Relaxed structures from a DFT study of the aqueous equilibrium [Pd(NH3)3(H2O)]²⁺ ⇌ [Pd(NH3)3(OH)]⁺ + H⁺

They can include metastable forms and fragments. Learned potentials proposed many of the starting structures.

A dissolved species (11 H, 3 N, 1 O and 1 Pd atoms, charge +2, singlet), relaxed in B3LYP-D4 in a continuum of water:
16
pbc="F F F"
Pd 0.05 0.079 0.109
N -0.091 -1.48 -1.183
H -1.003 -1.943 -1.097
H -0.004 -1.156 -2.153
H 0.626 -2.197 -1.039
N 1.697 -0.768 1.003
H 2.468 -0.907 0.342
H 1.484 -1.683 1.416
H 2.044 -0.167 1.756
N -1.599 0.932 -0.781
H -1.832 1.831 -0.348
H -1.447 1.107 -1.78
H -2.428 0.333 -0.701
O 0.221 1.674 1.46
H 0.405 2.523 1.019
H -0.592 1.821 1.976

A dissolved species (11 H, 3 N, 1 O and 1 Pd atoms, charge +2, singlet), relaxed in B3LYP-D4 in a continuum of water:
16
pbc="F F F"
Pd -0.135 -0.012 -0.027
N -1.069 1.214 1.336
H -0.819 2.199 1.196
H -0.831 0.977 2.305
H -2.087 1.142 1.246
N 0.794 -1.236 -1.395
H 1.278 -2.017 -0.939
H 0.119 -1.639 -2.052
H 1.493 -0.73 -1.95
N 1.656 0.473 0.798
H 2.452 0.011 0.347
H 1.68 0.215 1.791
H 1.82 1.484 0.741
O -2.021 -0.467 -0.824
H -2.214 -1.422 -0.818
H -2.115 -0.192 -1.754

A dissolved species with 12 outer waters (35 H, 3 N, 13 O and 1 Pd atoms, charge +2, singlet), relaxed in B3LYP-D4 in a continuum of water:
52
pbc="F F F"
Pd -0.261 -0.07 -1.376
N 0.324 -1.296 -2.89
H -0.315 -1.257 -3.696
H 1.266 -1.077 -3.225
H 0.338 -2.257 -2.52
N 1.656 -0.059 -0.626
H 2.201 -0.897 -0.879
H 1.64 -0.003 0.396
H 2.17 0.76 -0.962
N -2.201 -0.072 -2.08
H -2.662 0.822 -1.884
H -2.258 -0.252 -3.092
H -2.747 -0.799 -1.609
O -0.808 1.146 0.197
H -1.704 1.606 0.102
H -0.792 0.619 1.062
O 0.431 -2.648 1.477
H 0.131 -3.318 2.111
H 1.415 -2.602 1.597
O -0.514 -0.202 2.401
H -0.158 -1.074 2.105
H 0.26 0.306 2.735
O 3.138 -2.42 1.626
H 3.63 -2.985 2.241
H 3.407 -1.485 1.836
O 0.393 -3.671 -1.109
H 0.27 -4.631 -1.073
H 0.311 -3.357 -0.176
O -1.827 -0.901 -4.924
H -2.325 -1.642 -5.304
H -1.728 -0.269 -5.654
O 0.737 3.229 1.014
H 0.26 2.475 0.587
H 1.425 3.495 0.384
O 3.051 -2.692 -1.156
H 3.207 -2.682 -0.186
H 2.176 -3.127 -1.242
O 3.822 0.142 2.125
H 4.116 0.575 1.309
H 3.042 0.669 2.428
O 1.608 1.51 2.988
H 1.362 2.228 2.354
H 1.699 1.939 3.853
O -2.986 2.52 -0.13
H -3.717 2.239 0.47
H -2.64 3.369 0.235
O -1.628 4.752 0.816
H -1.889 5.079 1.69
H -0.754 4.321 0.954
O -5.019 1.672 1.55
H -5.809 1.367 1.074
H -4.742 0.904 2.075

A dissolved species (10 H, 3 N, 1 O and 1 Pd atoms, charge +1, singlet), relaxed in B3LYP-D4 in a continuum of water:
15
pbc="F F F"
Pd -0.227 -0.16 0.188
N 0.469 0.291 2.077
H 1.401 -0.098 2.25
H -0.162 -0.101 2.782
H 0.528 1.3 2.247
N 1.316 0.916 -0.691
H 0.958 1.642 -1.32
H 1.921 1.386 -0.012
H 1.92 0.308 -1.254
N -0.942 -0.621 -1.698
H -0.23 -1.09 -2.267
H -1.759 -1.238 -1.674
H -1.222 0.223 -2.208
O -1.683 -1.182 1.114
H -2.287 -1.575 0.466

A dissolved species with 12 outer waters (34 H, 3 N, 13 O and 1 Pd atoms, charge +1, singlet), relaxed in B3LYP-D4 in a continuum of water:
51
pbc="F F F"
Pd 0.281 0.286 -0.179
N 2.005 0.517 0.935
H 2.797 0.767 0.332
H 2.242 -0.352 1.419
H 1.888 1.243 1.649
N 0.769 1.99 -1.212
H 0.067 2.264 -1.912
H 0.872 2.763 -0.538
H 1.671 1.858 -1.682
N -1.399 -0.012 -1.335
H -1.113 -0.58 -2.144
H -2.122 -0.529 -0.822
H -1.804 0.855 -1.699
O -0.106 -1.378 0.93
H -1.011 -1.696 0.745
O -2.935 -1.78 0.556
H -3.119 -1.368 1.44
H -3.382 -2.639 0.568
O 3.566 0.819 -1.66
H 3.24 -0.089 -1.867
H 4.443 0.872 -2.067
O 1.782 -2.985 0.074
H 1.044 -2.403 0.445
H 2.457 -3.019 0.768
O -0.019 0.881 -4.884
H 0.036 0.003 -4.429
H -0.418 0.695 -5.747
O 0.921 3.93 1.054
H 1.787 4.351 1.156
H 0.843 3.325 1.827
O -3.209 -0.506 2.952
H -3.584 -1.081 3.656
H -2.253 -0.41 3.172
O 0.637 2.226 3.229
H 0.257 1.312 3.275
H 1.278 2.279 3.953
O -0.451 -0.284 3.277
H -0.265 -0.751 2.396
H -0.083 -0.857 3.966
O 0.111 -1.463 -3.484
H -0.029 -2.273 -3.995
H 0.986 -1.58 -3.034
O -1.451 2.49 -3.191
H -1.533 3.374 -3.576
H -0.98 1.95 -3.874
O 2.507 -1.697 -2.17
H 3.122 -2.268 -2.654
H 2.298 -2.186 -1.325
O -4.366 -2.153 4.895
H -4.404 -1.739 5.771
H -3.871 -2.975 5.038
